Relaxed structures from a DFT study of the reaction O-H* + BCl3 → O-BCl2* + HCl (first ligand exchange) on α-cristobalite SiO2(101) with 4.9 single silanols per nm²

They can include metastable forms and reference structures, such as a clean host or a free molecule. Learned potentials proposed many of the starting structures, and made any amorphous part.

A slab (BCl2H15O64Si32), relaxed in r2SCAN+rVV10 with the first 40 atoms held:
114
Lattice="12.8567 0 0 -2.0524 12.6918 0 0 0 22.5" pbc="T T F"
H 7.08 2.814 6
H 3.353 5.987 6
H -0.375 9.16 6
H 8.755 12.333 6
H 1.73 0.184 6.474
H 10.859 3.357 6.474
H 7.132 6.53 6.474
H 3.405 9.703 6.474
O 5.86 1.102 7.332
O 2.133 4.275 7.332
O 11.262 7.448 7.332
O 7.535 10.621 7.332
Si 6.589 2.542 7.355
Si 2.862 5.715 7.355
Si -0.866 8.888 7.355
Si 8.264 12.061 7.355
Si 2.254 0.295 7.843
O 9.267 0.518 7.774
Si 11.383 3.467 7.843
O 5.539 3.691 7.774
Si 7.656 6.64 7.843
O 1.812 6.864 7.774
Si 3.929 9.813 7.843
O 10.941 10.037 7.774
O 0 2.816 7.898
O 9.129 5.989 7.898
O 5.402 9.162 7.898
O 1.675 12.335 7.898
Si 5.232 0.017 8.345
O 2.383 1.84 8.29
Si 1.505 3.19 8.345
O 11.512 5.013 8.29
Si 10.634 6.363 8.345
O 7.785 8.186 8.29
Si 6.907 9.536 8.345
O 4.058 11.358 8.29
O 7.806 2.577 8.414
O 4.078 5.75 8.414
O 0.351 8.923 8.414
O 9.481 12.096 8.414
Si 10.774 11.238 8.847
Si 9.108 1.719 8.853
O 10.408 2.677 8.862
Si 5.378 4.892 8.854
O 6.681 5.848 8.863
Si 1.651 8.065 8.854
O 2.951 9.022 8.865
O -0.772 12.185 8.867
O 5.246 0.633 9.84
O 1.525 3.828 9.824
O 10.67 7.009 9.82
O 6.933 10.179 9.821
O 10.517 10.664 10.334
O 8.936 1.147 10.353
O 5.193 4.324 10.356
O 1.464 7.497 10.356
O 0.143 2.108 11.245
O 9.237 5.312 11.213
O 5.491 8.499 11.224
Si 4.623 0.392 11.308
Si 0.88 3.551 11.272
Si 10.005 6.737 11.258
Si 6.273 9.92 11.264
O 1.768 11.67 11.287
O -0.167 4.728 11.627
O 8.971 7.925 11.603
O 5.255 11.119 11.615
O 3.608 1.595 11.67
Si 9.423 1.348 11.887
Si 5.688 4.528 11.887
Si 1.94 7.669 11.895
Si 11.035 10.822 11.855
O -0.346 10.173 11.967
O 10.899 0.737 12.121
O 7.162 3.918 12.111
O 3.424 7.089 12.124
O 9.541 2.912 12.273
O 5.801 6.092 12.274
O 2.029 9.233 12.314
Si 1.165 10.587 12.314
O -1.656 12.37 12.285
O 5.788 0.39 12.425
Si 12.45 1.081 12.383
O 2.053 3.601 12.381
Si 8.708 4.29 12.362
O 11.169 6.755 12.381
Si 4.969 7.471 12.371
O 7.44 9.927 12.382
O 8.374 0.568 12.828
Si 3.372 2.754 12.78
O 4.651 3.74 12.845
Si -0.383 5.876 12.753
O 0.907 6.849 12.827
Si 8.742 9.045 12.752
O 10.026 10.028 12.836
Si 5.072 12.233 12.785
O -0.179 1.762 13.844
O 8.921 5.002 13.815
O 5.175 8.179 13.825
O 1.262 11.31 13.788
H 0.726 1.74 14.186
O 2.978 2.122 14.224
H 9.815 4.943 14.178
O -0.749 5.191 14.184
H 6.073 8.149 14.184
O 8.382 8.321 14.163
O 4.888 11.526 14.225
H 8.719 7.428 14.302
H 4.939 10.565 14.263
H -0.342 4.344 14.393
H 3.532 1.458 14.646
B 0.922 10.987 15.038
Cl 0.178 9.449 15.438
Cl 1.214 12.161 16.318
